Relaxed structures from a DFT study of Si(OEt)4 adsorbed on bare rutile SnO2(110)

They can include metastable forms and reference structures, such as a clean host or a free molecule. Learned potentials proposed many of the starting structures, and made any amorphous part.

A slab (C8H20O100SiSn48), relaxed in r2SCAN+rVV10 with the first 72 atoms held:
177
Lattice="11.7086 0 0 4.0184 10.9974 0 0 0 37" pbc="T T F"
O 7.163 0.916 5
O 9.784 2.749 5
O 12.405 4.582 5
O 3.318 6.415 5
O 5.939 8.248 5
O 8.56 10.081 5
Sn 5.852 0 6.164
Sn 8.473 1.833 6.164
Sn 11.095 3.666 6.164
Sn 13.716 5.498 6.164
Sn 4.628 7.331 6.164
Sn 7.25 9.164 6.164
O 9.682 0.104 6.285
O 4.644 1.728 6.286
O 12.303 1.937 6.285
O 7.265 3.561 6.286
O 3.216 3.77 6.285
O 9.886 5.394 6.286
O 5.837 5.603 6.285
O 12.507 7.226 6.286
O 8.458 7.436 6.285
O 3.42 9.059 6.286
O 11.079 9.269 6.285
O 6.041 10.892 6.286
Sn 11.706 0 6.57
Sn 2.619 1.833 6.57
Sn 5.24 3.666 6.57
Sn 7.861 5.498 6.57
Sn 10.482 7.331 6.57
Sn 13.104 9.164 6.57
O 7.163 0.916 7.616
O 9.784 2.749 7.616
O 12.405 4.582 7.616
O 3.318 6.415 7.616
O 5.939 8.248 7.616
O 8.56 10.08 7.616
O 11.706 0 8.556
O 2.619 1.833 8.556
O 5.24 3.666 8.556
O 7.861 5.499 8.556
O 10.482 7.332 8.556
O 13.103 9.165 8.556
Sn 7.163 0.916 9.634
Sn 9.784 2.749 9.634
Sn 12.405 4.582 9.634
Sn 3.317 6.415 9.634
Sn 5.939 8.248 9.634
Sn 8.56 10.081 9.634
O 9.226 0.756 9.745
O 5.099 1.077 9.744
O 11.848 2.589 9.745
O 7.72 2.91 9.744
O 2.76 4.421 9.745
O 10.341 4.743 9.744
O 5.381 6.254 9.745
O 12.962 6.576 9.744
O 8.002 8.087 9.745
O 3.875 8.409 9.744
O 10.623 9.92 9.745
O 6.496 10.242 9.744
Sn 1.308 0.916 9.898
Sn 3.929 2.749 9.898
Sn 6.551 4.582 9.898
Sn 9.172 6.415 9.898
Sn 11.793 8.248 9.898
Sn 14.414 10.081 9.898
O 11.706 0 11.166
O 2.619 1.833 11.166
O 5.24 3.666 11.166
O 7.861 5.498 11.166
O 10.482 7.331 11.166
O 13.104 9.164 11.166
O 7.161 0.921 11.713
O 9.781 2.753 11.714
O 12.415 4.596 11.717
O 3.328 6.431 11.736
O 5.92 8.243 11.738
O 8.542 10.076 11.717
Sn 8.472 1.836 12.98
Sn 11.097 3.673 12.969
Sn 2.022 5.51 13.004
Sn 7.232 9.154 13.005
Sn 9.865 10.996 12.964
O 9.638 0.166 13.128
O 4.681 1.672 13.141
O 12.263 1.999 13.125
O 7.305 3.505 13.139
O 3.179 3.824 13.14
O 9.924 5.34 13.142
Sn 4.626 7.335 13.057
O 8.42 7.49 13.136
O 11.036 9.327 13.123
Sn 11.703 0.008 13.243
Sn 2.617 1.836 13.241
Sn 5.24 3.667 13.246
Sn 7.859 5.502 13.248
O 5.8 5.655 13.153
O 12.543 7.177 13.155
Sn 10.479 7.335 13.241
O 3.452 9.015 13.167
Sn 13.099 9.169 13.241
O 6.075 10.841 13.153
O 7.162 0.912 14.32
O 9.786 2.748 14.321
O 12.397 4.572 14.312
O 8.576 10.081 14.308
O 3.311 6.399 14.372
O 5.963 8.243 14.381
O 11.673 0.068 15.26
O 2.608 1.846 15.261
O 5.261 3.64 15.266
O 7.872 5.488 15.267
O 10.464 7.352 15.261
O 13.053 9.219 15.258
Sn 7.163 0.921 16.299
Sn 9.778 2.754 16.3
Sn 12.408 4.574 16.287
Sn 8.567 10.083 16.278
Sn 3.306 6.427 16.405
Sn 5.93 8.259 16.419
O 3.889 8.384 16.423
O 2.714 4.462 16.541
O 12.969 6.518 16.544
O 6.551 10.221 16.526
O 9.187 0.815 16.63
O 5.137 1.024 16.594
O 11.798 2.642 16.629
O 7.754 2.857 16.613
O 10.379 4.689 16.585
O 5.339 6.303 16.582
O 7.986 8.16 16.597
O 10.588 9.984 16.629
Sn 1.308 0.922 16.694
Sn 3.924 2.752 16.684
Sn 6.54 4.598 16.704
Sn 9.172 6.418 16.7
Sn 11.788 8.248 16.68
Sn 14.42 10.077 16.667
O 2.622 1.833 17.885
O 5.223 3.671 17.881
O 7.871 5.494 17.882
O 10.502 7.318 17.884
O 13.131 9.13 17.868
O 4.046 10.946 17.874
O 5.694 8.216 18.647
H 12.499 4.891 18.681
O 3.383 6.619 18.673
H 6.711 10.002 18.832
H 2.384 4.212 19.134
H 8.494 8.2 19.073
H 13.145 7.117 19.191
C 13.337 4.952 19.389
C 13.871 6.363 19.493
C 6.559 9.127 19.46
Si 4.682 7.239 19.562
H 14.276 9.152 19.778
C 7.836 8.462 19.9
H 6.99 3.864 20.038
H 4.565 4.293 20.085
O 5.609 6.071 20.122
H 12.897 4.669 20.348
H 5.954 9.433 20.309
H 4.232 10.869 20.338
H 2.456 6.557 20.523
H 7.634 7.556 20.47
H 8.369 9.166 20.546
C 5.234 4.837 20.755
O 4.093 8.115 20.777
C 14.757 9.12 20.76
C 6.487 4.033 20.99
C 15.308 10.474 21.133
H 10.458 0.172 21.262
H 6.233 3.07 21.435
H 14.015 8.79 21.492
H 7.169 4.562 21.658
H 4.721 5.066 21.697
H 4.154 10.425 22.072

A slab (C8H20O100SiSn48), relaxed in r2SCAN+rVV10 with the first 72 atoms held:
177
Lattice="11.7086 0 0 4.0184 10.9974 0 0 0 37" pbc="T T F"
O 7.163 0.916 5
O 9.784 2.749 5
O 12.405 4.582 5
O 3.318 6.415 5
O 5.939 8.248 5
O 8.56 10.081 5
Sn 5.852 0 6.164
Sn 8.473 1.833 6.164
Sn 11.095 3.666 6.164
Sn 13.716 5.498 6.164
Sn 4.628 7.331 6.164
Sn 7.25 9.164 6.164
O 9.682 0.104 6.285
O 4.644 1.728 6.286
O 12.303 1.937 6.285
O 7.265 3.561 6.286
O 3.216 3.77 6.285
O 9.886 5.394 6.286
O 5.837 5.603 6.285
O 12.507 7.226 6.286
O 8.458 7.436 6.285
O 3.42 9.059 6.286
O 11.079 9.269 6.285
O 6.041 10.892 6.286
Sn 11.706 0 6.57
Sn 2.619 1.833 6.57
Sn 5.24 3.666 6.57
Sn 7.861 5.498 6.57
Sn 10.482 7.331 6.57
Sn 13.104 9.164 6.57
O 7.163 0.916 7.616
O 9.784 2.749 7.616
O 12.405 4.582 7.616
O 3.318 6.415 7.616
O 5.939 8.248 7.616
O 8.56 10.08 7.616
O 11.706 0 8.556
O 2.619 1.833 8.556
O 5.24 3.666 8.556
O 7.861 5.499 8.556
O 10.482 7.332 8.556
O 13.103 9.165 8.556
Sn 7.163 0.916 9.634
Sn 9.784 2.749 9.634
Sn 12.405 4.582 9.634
Sn 3.317 6.415 9.634
Sn 5.939 8.248 9.634
Sn 8.56 10.081 9.634
O 9.226 0.756 9.745
O 5.099 1.077 9.744
O 11.848 2.589 9.745
O 7.72 2.91 9.744
O 2.76 4.421 9.745
O 10.341 4.743 9.744
O 5.381 6.254 9.745
O 12.962 6.576 9.744
O 8.002 8.087 9.745
O 3.875 8.409 9.744
O 10.623 9.92 9.745
O 6.496 10.242 9.744
Sn 1.308 0.916 9.898
Sn 3.929 2.749 9.898
Sn 6.551 4.582 9.898
Sn 9.172 6.415 9.898
Sn 11.793 8.248 9.898
Sn 14.414 10.081 9.898
O 11.706 0 11.166
O 2.619 1.833 11.166
O 5.24 3.666 11.166
O 7.861 5.498 11.166
O 10.482 7.331 11.166
O 13.104 9.164 11.166
O 7.146 0.905 11.741
O 9.768 2.738 11.717
O 12.405 4.583 11.713
O 3.316 6.415 11.713
O 5.953 8.26 11.717
O 8.576 10.093 11.741
Sn 8.455 1.82 13.008
Sn 11.088 3.662 12.965
Sn 13.715 5.499 12.981
Sn 4.633 7.336 12.965
Sn 7.267 9.178 13.008
Sn 5.852 0 13.07
O 9.645 0.156 13.144
O 12.261 1.994 13.131
O 7.3 3.509 13.149
O 3.173 3.83 13.132
O 9.923 5.334 13.13
O 5.798 5.663 13.13
O 12.549 7.168 13.133
O 8.422 7.489 13.148
O 3.461 9.004 13.132
O 6.076 10.841 13.145
Sn 11.706 0 13.238
O 4.678 1.681 13.164
Sn 2.617 1.834 13.241
Sn 5.239 3.67 13.243
Sn 7.861 5.499 13.243
Sn 10.483 7.328 13.243
Sn 13.105 9.164 13.241
O 11.043 9.316 13.164
O 9.793 2.757 14.311
O 12.401 4.582 14.32
O 3.321 6.416 14.32
O 5.929 8.24 14.311
O 7.183 0.922 14.388
O 8.539 10.076 14.388
O 11.705 0.001 15.257
O 2.584 1.867 15.257
O 5.214 3.722 15.259
O 7.861 5.499 15.265
O 10.507 7.277 15.259
O 13.137 9.132 15.258
Sn 9.785 2.757 16.283
Sn 12.403 4.588 16.298
Sn 3.318 6.41 16.298
Sn 5.936 8.241 16.283
Sn 7.168 0.903 16.432
Sn 8.553 10.095 16.432
O 5.135 1.052 16.486
O 10.586 9.946 16.486
O 9.223 0.82 16.562
O 11.809 2.651 16.607
O 7.774 2.87 16.565
O 2.718 4.475 16.617
O 10.382 4.692 16.618
O 5.339 6.306 16.619
O 13.003 6.523 16.617
O 7.947 8.128 16.566
O 3.912 8.347 16.607
O 6.498 10.178 16.561
Sn 1.298 0.917 16.684
Sn 3.937 2.742 16.668
Sn 6.554 4.578 16.697
Sn 9.167 6.421 16.697
Sn 11.784 8.256 16.669
Sn 14.422 10.081 16.684
O 11.706 0 17.884
O 2.634 1.808 17.861
O 5.253 3.633 17.872
O 7.861 5.499 17.885
O 10.468 7.365 17.872
O 13.087 9.19 17.862
O 7.061 0.65 18.688
O 8.658 10.348 18.687
H 9.112 0.743 18.939
H 8.266 3.174 18.933
H 7.455 7.824 18.936
H 6.606 10.254 18.937
C 8.241 1.067 19.503
C 7.477 9.931 19.502
Si 5.85 0.002 19.663
H 3.608 1.991 19.742
H 12.104 9.005 19.741
C 8.232 2.539 19.818
C 7.486 8.46 19.82
H 5.187 3.833 20.236
H 10.521 7.167 20.239
H 8.208 0.477 20.419
H 7.343 2.813 20.385
H 9.112 2.757 20.429
H 6.604 8.243 20.428
H 8.373 8.187 20.39
H 7.509 10.523 20.418
O 5.293 1.146 20.625
O 10.424 9.857 20.629
C 4.147 2.014 20.691
C 11.566 8.985 20.691
C 4.587 3.413 21.043
C 11.122 7.587 21.045
H 3.705 4.043 21.174
H 12.003 6.954 21.177
H 3.494 1.609 21.471
H 12.224 9.387 21.47
H 5.154 3.419 21.976
H 10.555 7.584 21.978

A slab (C8H20O100SiSn48), relaxed in r2SCAN+rVV10 with the first 72 atoms held:
177
Lattice="11.7086 0 0 4.0184 10.9974 0 0 0 37" pbc="T T F"
O 7.163 0.916 5
O 9.784 2.749 5
O 12.405 4.582 5
O 3.318 6.415 5
O 5.939 8.248 5
O 8.56 10.081 5
Sn 5.852 0 6.164
Sn 8.473 1.833 6.164
Sn 11.095 3.666 6.164
Sn 13.716 5.498 6.164
Sn 4.628 7.331 6.164
Sn 7.25 9.164 6.164
O 9.682 0.104 6.285
O 4.644 1.728 6.286
O 12.303 1.937 6.285
O 7.265 3.561 6.286
O 3.216 3.77 6.285
O 9.886 5.394 6.286
O 5.837 5.603 6.285
O 12.507 7.226 6.286
O 8.458 7.436 6.285
O 3.42 9.059 6.286
O 11.079 9.269 6.285
O 6.041 10.892 6.286
Sn 11.706 0 6.57
Sn 2.619 1.833 6.57
Sn 5.24 3.666 6.57
Sn 7.861 5.498 6.57
Sn 10.482 7.331 6.57
Sn 13.104 9.164 6.57
O 7.163 0.916 7.616
O 9.784 2.749 7.616
O 12.405 4.582 7.616
O 3.318 6.415 7.616
O 5.939 8.248 7.616
O 8.56 10.08 7.616
O 11.706 0 8.556
O 2.619 1.833 8.556
O 5.24 3.666 8.556
O 7.861 5.499 8.556
O 10.482 7.332 8.556
O 13.103 9.165 8.556
Sn 7.163 0.916 9.634
Sn 9.784 2.749 9.634
Sn 12.405 4.582 9.634
Sn 3.317 6.415 9.634
Sn 5.939 8.248 9.634
Sn 8.56 10.081 9.634
O 9.226 0.756 9.745
O 5.099 1.077 9.744
O 11.848 2.589 9.745
O 7.72 2.91 9.744
O 2.76 4.421 9.745
O 10.341 4.743 9.744
O 5.381 6.254 9.745
O 12.962 6.576 9.744
O 8.002 8.087 9.745
O 3.875 8.409 9.744
O 10.623 9.92 9.745
O 6.496 10.242 9.744
Sn 1.308 0.916 9.898
Sn 3.929 2.749 9.898
Sn 6.551 4.582 9.898
Sn 9.172 6.415 9.898
Sn 11.793 8.248 9.898
Sn 14.414 10.081 9.898
O 11.706 0 11.166
O 2.619 1.833 11.166
O 5.24 3.666 11.166
O 7.861 5.498 11.166
O 10.482 7.331 11.166
O 13.104 9.164 11.166
O 7.143 0.915 11.716
O 9.78 2.758 11.713
O 12.398 4.589 11.713
O 3.325 6.433 11.715
O 5.948 8.268 11.737
O 8.539 10.079 11.738
Sn 8.465 1.834 12.964
Sn 11.091 3.67 12.982
Sn 13.716 5.505 12.964
Sn 4.642 7.346 13
Sn 9.852 10.989 13.004
O 9.637 0.165 13.118
O 12.259 2.001 13.122
O 7.301 3.507 13.148
O 3.173 3.832 13.119
O 9.923 5.339 13.147
O 5.798 5.659 13.132
O 12.546 7.174 13.145
O 8.421 7.489 13.149
Sn 7.247 9.169 13.06
O 11.04 9.324 13.131
Sn 11.699 0.009 13.243
O 4.677 1.68 13.16
Sn 2.614 1.842 13.244
Sn 5.235 3.673 13.242
Sn 7.857 5.504 13.248
Sn 10.479 7.337 13.247
O 3.455 9.012 13.16
Sn 13.099 9.171 13.241
O 6.071 10.848 13.172
O 7.18 0.916 14.307
O 9.784 2.743 14.32
O 12.409 4.58 14.321
O 3.316 6.395 14.304
O 5.938 8.216 14.375
O 8.585 10.078 14.379
O 11.644 0.072 15.259
O 2.579 1.91 15.261
O 5.217 3.705 15.263
O 7.859 5.493 15.269
O 10.491 7.326 15.266
O 13.076 9.197 15.26
Sn 7.167 0.924 16.278
Sn 9.782 2.756 16.298
Sn 12.395 4.588 16.3
Sn 3.308 6.413 16.274
Sn 5.931 8.261 16.409
Sn 8.546 10.103 16.417
O 6.505 10.221 16.401
O 5.15 1.065 16.513
O 3.875 8.359 16.489
O 9.185 0.825 16.641
O 11.804 2.652 16.643
O 7.756 2.865 16.583
O 2.707 4.483 16.64
O 10.37 4.694 16.597
O 5.309 6.302 16.625
O 12.995 6.527 16.577
O 7.968 8.144 16.578
O 10.602 9.999 16.598
Sn 1.312 0.913 16.675
Sn 3.924 2.761 16.692
Sn 6.54 4.59 16.695
Sn 9.161 6.435 16.701
Sn 11.788 8.258 16.698
Sn 14.406 10.088 16.682
O 2.648 1.787 17.875
O 5.249 3.648 17.889
O 7.848 5.505 17.881
O 10.496 7.322 17.881
O 13.125 9.147 17.882
O 4.05 10.948 17.87
O 8.29 10.091 18.642
H 4.03 8.135 18.718
O 6.063 8.45 18.653
H 5.196 0.926 18.839
H 11.077 10.179 19.032
H 5.227 5.922 19.264
C 4.852 8.055 19.423
C 5.096 0.036 19.455
Si 7.367 9.021 19.555
H 5.185 10.842 19.823
C 10.434 10.438 19.873
C 4.987 6.677 20.014
O 8.38 7.911 20.029
H 7.769 5.958 20.227
H 4.698 8.812 20.187
H 4.492 0.298 20.32
H 2.484 0.861 20.382
H 9.486 6.276 20.413
H 6.935 0.183 20.484
H 4.032 6.41 20.475
H 10.293 9.537 20.47
C 1.866 0 20.651
C 8.491 6.643 20.672
H 5.746 6.649 20.796
O 6.745 9.837 20.801
H 0.502 1.107 21.866
C 1.139 0.226 21.951
C 8.326 6.786 22.167
H 4.526 10.368 22.2
H 7.34 7.181 22.422
H 8.44 5.812 22.647
H 9.077 7.464 22.576
H 1.844 0.383 22.769

A slab (C8H20O100SiSn48), relaxed in r2SCAN+rVV10 with the first 72 atoms held:
177
Lattice="11.7086 0 0 4.0184 10.9974 0 0 0 37" pbc="T T F"
O 7.163 0.916 5
O 9.784 2.749 5
O 12.405 4.582 5
O 3.318 6.415 5
O 5.939 8.248 5
O 8.56 10.081 5
Sn 5.852 0 6.164
Sn 8.473 1.833 6.164
Sn 11.095 3.666 6.164
Sn 13.716 5.498 6.164
Sn 4.628 7.331 6.164
Sn 7.25 9.164 6.164
O 9.682 0.104 6.285
O 4.644 1.728 6.286
O 12.303 1.937 6.285
O 7.265 3.561 6.286
O 3.216 3.77 6.285
O 9.886 5.394 6.286
O 5.837 5.603 6.285
O 12.507 7.226 6.286
O 8.458 7.436 6.285
O 3.42 9.059 6.286
O 11.079 9.269 6.285
O 6.041 10.892 6.286
Sn 11.706 0 6.57
Sn 2.619 1.833 6.57
Sn 5.24 3.666 6.57
Sn 7.861 5.498 6.57
Sn 10.482 7.331 6.57
Sn 13.104 9.164 6.57
O 7.163 0.916 7.616
O 9.784 2.749 7.616
O 12.405 4.582 7.616
O 3.318 6.415 7.616
O 5.939 8.248 7.616
O 8.56 10.08 7.616
O 11.706 0 8.556
O 2.619 1.833 8.556
O 5.24 3.666 8.556
O 7.861 5.499 8.556
O 10.482 7.332 8.556
O 13.103 9.165 8.556
Sn 7.163 0.916 9.634
Sn 9.784 2.749 9.634
Sn 12.405 4.582 9.634
Sn 3.317 6.415 9.634
Sn 5.939 8.248 9.634
Sn 8.56 10.081 9.634
O 9.226 0.756 9.745
O 5.099 1.077 9.744
O 11.848 2.589 9.745
O 7.72 2.91 9.744
O 2.76 4.421 9.745
O 10.341 4.743 9.744
O 5.381 6.254 9.745
O 12.962 6.576 9.744
O 8.002 8.087 9.745
O 3.875 8.409 9.744
O 10.623 9.92 9.745
O 6.496 10.242 9.744
Sn 1.308 0.916 9.898
Sn 3.929 2.749 9.898
Sn 6.551 4.582 9.898
Sn 9.172 6.415 9.898
Sn 11.793 8.248 9.898
Sn 14.414 10.081 9.898
O 11.706 0 11.166
O 2.619 1.833 11.166
O 5.24 3.666 11.166
O 7.861 5.498 11.166
O 10.482 7.331 11.166
O 13.104 9.164 11.166
O 9.759 2.724 11.722
O 12.409 4.609 11.717
O 3.306 6.429 11.736
O 5.913 8.254 11.715
O 8.594 10.097 11.724
O 7.164 0.909 11.751
Sn 11.088 3.662 12.948
Sn 7.256 9.172 12.948
Sn 2.014 5.506 13.022
Sn 4.617 7.327 13.02
Sn 5.868 0.016 13.068
Sn 8.451 1.824 13.056
O 12.268 1.999 13.102
O 3.175 3.829 13.134
O 9.916 5.332 13.116
O 5.794 5.661 13.133
O 8.414 7.489 13.103
O 6.084 10.844 13.125
Sn 0.007 0.012 13.22
O 9.647 0.151 13.173
O 4.676 1.681 13.162
Sn 2.617 1.839 13.245
O 7.298 3.514 13.157
Sn 5.237 3.67 13.249
Sn 7.855 5.502 13.241
O 12.545 7.183 13.18
Sn 10.469 7.323 13.212
O 3.449 9.01 13.178
Sn 13.101 9.171 13.244
O 11.049 9.316 13.179
O 9.819 2.757 14.317
O 12.393 4.561 14.312
O 5.963 8.249 14.3
O 8.534 10.056 14.32
O 7.17 0.922 14.431
O 3.317 6.407 14.39
O 0.049 0.054 15.229
O 10.425 7.265 15.215
O 2.577 1.878 15.267
O 5.213 3.708 15.265
O 7.842 5.534 15.26
O 13.105 9.174 15.315
Sn 9.794 2.74 16.297
Sn 12.401 4.57 16.288
Sn 5.945 8.253 16.274
Sn 8.563 10.073 16.309
Sn 3.299 6.439 16.43
O 3.92 8.417 16.446
O 10.586 9.912 16.439
O 9.248 0.789 16.521
Sn 7.154 0.929 16.542
O 5.08 1.014 16.48
O 7.805 2.906 16.496
O 12.935 6.53 16.499
Sn 11.709 8.211 16.535
O 11.812 2.642 16.635
O 2.695 4.484 16.644
O 10.382 4.691 16.619
O 5.345 6.336 16.614
O 7.954 8.137 16.605
Sn 14.481 10.134 16.571
O 6.525 10.187 16.585
Sn 1.335 0.93 16.722
Sn 3.93 2.747 16.685
Sn 6.559 4.574 16.683
Sn 9.137 6.398 16.709
O 10.468 7.375 17.828
O 2.64 1.836 17.903
O 5.25 3.656 17.868
O 7.835 5.504 17.898
O 13.234 8.911 17.897
O 4.014 10.976 17.858
O 7.309 0.766 18.514
O 3.081 6.83 18.613
H 8.561 10.614 18.609
H 4.909 5.907 18.892
H 11.723 5.893 19.121
Si 13.795 8.075 19.199
H 9.944 9.595 19.173
H 5.609 1.651 19.313
C 6.225 0.75 19.418
C 9.365 10.5 19.363
C 4.093 6.229 19.531
H 3.083 4.331 19.619
H 13.877 10.87 19.856
C 11.878 6.249 20.143
O 12.629 7.472 20.113
O 14.771 9.007 20.067
H 4.433 7.037 20.179
H 9.982 7.231 20.236
H 0.566 0.17 20.302
C 3.526 5.066 20.294
H 8.813 10.373 20.299
H 6.68 0.781 20.416
C 14.378 10.278 20.628
H 12.459 5.509 20.698
H 4.351 4.571 20.81
H 9.971 5.567 20.828
C 10.547 6.495 20.805
H 2.794 5.382 21.036
C 15.609 10.986 21.13
H 13.667 10.087 21.438
H 11.311 0.948 21.57
H 10.685 6.848 21.829
H 4.403 10.391 21.894

A slab (C8H20O100SiSn48), relaxed in r2SCAN+rVV10 with the first 72 atoms held:
177
Lattice="11.7086 0 0 4.0184 10.9974 0 0 0 37" pbc="T T F"
O 7.163 0.916 5
O 9.784 2.749 5
O 12.405 4.582 5
O 3.318 6.415 5
O 5.939 8.248 5
O 8.56 10.081 5
Sn 5.852 0 6.164
Sn 8.473 1.833 6.164
Sn 11.095 3.666 6.164
Sn 13.716 5.498 6.164
Sn 4.628 7.331 6.164
Sn 7.25 9.164 6.164
O 9.682 0.104 6.285
O 4.644 1.728 6.286
O 12.303 1.937 6.285
O 7.265 3.561 6.286
O 3.216 3.77 6.285
O 9.886 5.394 6.286
O 5.837 5.603 6.285
O 12.507 7.226 6.286
O 8.458 7.436 6.285
O 3.42 9.059 6.286
O 11.079 9.269 6.285
O 6.041 10.892 6.286
Sn 11.706 0 6.57
Sn 2.619 1.833 6.57
Sn 5.24 3.666 6.57
Sn 7.861 5.498 6.57
Sn 10.482 7.331 6.57
Sn 13.104 9.164 6.57
O 7.163 0.916 7.616
O 9.784 2.749 7.616
O 12.405 4.582 7.616
O 3.318 6.415 7.616
O 5.939 8.248 7.616
O 8.56 10.08 7.616
O 11.706 0 8.556
O 2.619 1.833 8.556
O 5.24 3.666 8.556
O 7.861 5.499 8.556
O 10.482 7.332 8.556
O 13.103 9.165 8.556
Sn 7.163 0.916 9.634
Sn 9.784 2.749 9.634
Sn 12.405 4.582 9.634
Sn 3.317 6.415 9.634
Sn 5.939 8.248 9.634
Sn 8.56 10.081 9.634
O 9.226 0.756 9.745
O 5.099 1.077 9.744
O 11.848 2.589 9.745
O 7.72 2.91 9.744
O 2.76 4.421 9.745
O 10.341 4.743 9.744
O 5.381 6.254 9.745
O 12.962 6.576 9.744
O 8.002 8.087 9.745
O 3.875 8.409 9.744
O 10.623 9.92 9.745
O 6.496 10.242 9.744
Sn 1.308 0.916 9.898
Sn 3.929 2.749 9.898
Sn 6.551 4.582 9.898
Sn 9.172 6.415 9.898
Sn 11.793 8.248 9.898
Sn 14.414 10.081 9.898
O 11.706 0 11.166
O 2.619 1.833 11.166
O 5.24 3.666 11.166
O 7.861 5.498 11.166
O 10.482 7.331 11.166
O 13.104 9.164 11.166
O 7.128 0.911 11.742
O 9.773 2.736 11.716
O 12.409 4.579 11.714
O 3.32 6.41 11.715
O 5.952 8.275 11.721
O 8.568 10.106 11.751
Sn 8.451 1.82 13.001
Sn 11.087 3.664 12.965
Sn 13.715 5.502 12.982
Sn 4.635 7.341 12.967
Sn 7.27 9.18 13.029
O 9.641 0.155 13.124
O 12.267 1.996 13.145
O 7.304 3.515 13.142
O 9.924 5.334 13.133
O 5.801 5.669 13.107
O 12.548 7.167 13.132
O 8.422 7.488 13.139
O 3.457 9.003 13.126
Sn 9.864 10.995 13.098
O 4.668 1.689 13.194
Sn 2.615 1.834 13.245
Sn 5.245 3.679 13.221
O 3.169 3.824 13.153
Sn 7.861 5.505 13.244
Sn 10.481 7.331 13.247
Sn 13.1 9.165 13.244
O 11.043 9.316 13.156
O 6.072 10.85 13.177
Sn 15.714 10.996 13.223
O 9.806 2.744 14.31
O 12.405 4.576 14.318
O 3.324 6.41 14.324
O 5.922 8.236 14.318
O 7.195 0.931 14.379
O 8.539 10.059 14.409
O 11.65 0.01 15.237
O 5.226 3.79 15.228
O 2.56 1.882 15.307
O 7.852 5.517 15.264
O 10.505 7.277 15.261
O 13.139 9.126 15.257
O 5.105 1.088 16.334
Sn 9.787 2.752 16.283
Sn 12.394 4.602 16.292
Sn 3.316 6.419 16.305
Sn 5.929 8.256 16.297
Sn 7.145 0.931 16.432
O 10.62 9.972 16.428
O 7.769 2.897 16.513
Sn 8.557 10.091 16.492
O 6.474 10.205 16.521
O 9.208 0.835 16.6
Sn 1.25 0.874 16.608
O 11.832 2.651 16.644
Sn 3.996 2.78 16.564
O 2.717 4.46 16.629
O 10.378 4.683 16.601
O 5.33 6.314 16.643
O 13.007 6.521 16.617
O 7.92 8.117 16.565
O 3.906 8.361 16.597
Sn 6.567 4.603 16.706
Sn 9.155 6.431 16.699
Sn 11.771 8.273 16.684
Sn 14.381 10.076 16.7
O 5.249 3.624 17.85
O 11.689 0.018 17.862
O 2.656 1.816 17.865
O 7.886 5.473 17.899
O 10.479 7.332 17.865
O 13.093 9.155 17.88
O 8.678 10.294 18.476
O 6.889 0.86 18.617
H 7.873 2.658 18.822
H 9.611 0.863 19.206
C 2.472 2.267 19.231
H 1.805 3.139 19.219
Si 9.829 10.806 19.442
C 7.667 1.796 19.452
H 3.456 2.589 19.58
H 0.936 0.839 19.743
C 8.921 1.158 19.998
H 12.088 7.402 19.974
H 9.678 7.96 20.04
H 2.597 0.316 20.101
C 1.915 1.166 20.095
O 10.811 9.689 20.068
H 6.993 2.136 20.237
H 8.691 0.269 20.584
O 5.136 0.699 20.628
H 9.424 1.885 20.641
C 10.387 8.471 20.695
C 11.604 7.609 20.928
H 1.814 1.536 21.118
H 11.31 6.665 21.39
H 12.318 8.113 21.582
H 9.891 8.711 21.644
C 5.559 0.734 21.99
H 6.45 0.109 22.123
H 5.836 1.767 22.228
H 8.169 10.243 22.654
H 3.566 0.908 22.782
C 4.441 0.269 22.895
H 4.762 0.302 23.939

The free adsorbate (C8H20O4Si), relaxed in r2SCAN+rVV10:
33
C8H20O4Si
Si -0.005 -0.003 -0.332
C -2.295 2.734 1.336
C -1.507 2.136 0.195
O -0.753 1.027 0.683
H -1.625 3.057 2.133
H -2.987 1.998 1.749
H -2.869 3.596 0.991
H -0.825 2.88 -0.234
H -2.178 1.807 -0.608
C 3.299 1.065 -0.594
C 1.966 1.722 -0.881
O 1.007 0.771 -1.342
H 4.039 1.817 -0.31
H 3.208 0.35 0.225
H 3.662 0.54 -1.478
H 1.594 2.233 0.015
H 2.07 2.471 -1.671
C 2.319 -2.713 1.326
C 1.503 -2.138 0.193
O 0.744 -1.032 0.683
H 3.01 -1.965 1.718
H 1.667 -3.034 2.139
H 2.896 -3.572 0.981
H 2.156 -1.811 -0.625
H 0.822 -2.895 -0.214
C -3.31 -1.075 -0.602
C -1.974 -1.73 -0.884
O -1.016 -0.777 -1.343
H -3.671 -0.552 -1.488
H -4.049 -1.828 -0.32
H -3.222 -0.359 0.217
H -1.603 -2.239 0.014
H -2.074 -2.479 -1.674
